Relaxed structures: P-3m1 MgBr2(0001) on R-3m RbLuS2(0001)

2 cells of MgBr2(0001) on 2 of RbLuS2(0001), with [11-20] along [11-20]; the film is strained by +3.3% and +3.3% in the plane and −2.2% along its normal. The learned potential PET-MAD placed the film on the substrate, for up to three pairs of terminations. DFT then relaxed up to 6 Å on each side of the interface, with the rest of the substrate held and the rest of the film rigid, and the same atoms of each slab alone.

The interface (12 Br, 6 Lu, 6 Mg, 6 Rb and 12 S atoms), relaxed in r2SCAN+rVV10:
42
Lattice="-1.9743 3.4196 0 -5.9229 -3.4196 0 0 0 53.76" pbc="T T F"
Rb -3.97 -0.012 6.806
S -5.932 -1.142 8.884
S -1.976 -1.139 8.875
Lu -3.973 -2.29 10.338
Lu -1.967 1.144 10.318
S -3.946 0.004 11.785
S -0.012 -0.004 11.785
Rb -5.923 -1.14 14.104
Rb -1.974 -1.14 14.104
S -3.949 -2.28 16.462
S -1.974 1.14 16.462
Lu -3.949 0 17.904
Lu 0 0 17.904
S -5.923 -1.14 19.346
S -1.974 -1.14 19.346
Rb -3.949 -2.28 21.704
Rb -1.974 1.14 21.704
S -5.919 -3.414 24.052
S -3.957 -0.002 24.059
Lu -5.946 -1.149 25.5
Lu -1.957 -1.126 25.487
S -3.959 -2.282 26.927
S -1.968 1.147 26.933
Rb -3.949 0.005 28.945
Br -3.942 -2.269 31.863
Br -1.956 1.158 31.855
Mg -5.919 -1.13 33.327
Mg -1.953 -1.119 33.315
Br -5.909 -3.404 34.781
Br -3.936 0.015 34.772
Br -3.936 -2.265 38.006
Br -1.962 1.154 38.006
Mg -5.912 -1.126 39.459
Mg -1.964 -1.126 39.459
Br -5.912 -3.407 40.911
Br -3.938 0.013 40.911
Br -3.932 -2.263 44.123
Br -1.958 1.156 44.123
Mg -5.907 -1.121 45.575
Mg -1.959 -1.121 45.575
Br -5.907 -3.403 47.033
Br -3.933 0.016 47.033

The strained slab of P-3m1 MgBr2(0001) alone (12 Br and 6 Mg atoms), relaxed in r2SCAN+rVV10:
18
Lattice="-1.9743 3.4196 0 -5.9229 -3.4196 0 0 0 28.8" pbc="T T F"
Br -3.934 -2.265 6.815
Br -1.96 1.155 6.815
Mg -5.91 -1.123 8.276
Mg -1.961 -1.123 8.276
Br -5.909 -3.405 9.727
Br -3.935 0.014 9.727
Br -3.93 -2.264 12.958
Br -1.956 1.155 12.958
Mg -5.906 -1.125 14.41
Mg -1.958 -1.125 14.41
Br -5.906 -3.406 15.862
Br -3.932 0.014 15.862
Br -3.926 -2.262 19.075
Br -1.952 1.157 19.075
Mg -5.902 -1.12 20.526
Mg -1.953 -1.12 20.526
Br -5.901 -3.402 21.985
Br -3.927 0.017 21.985
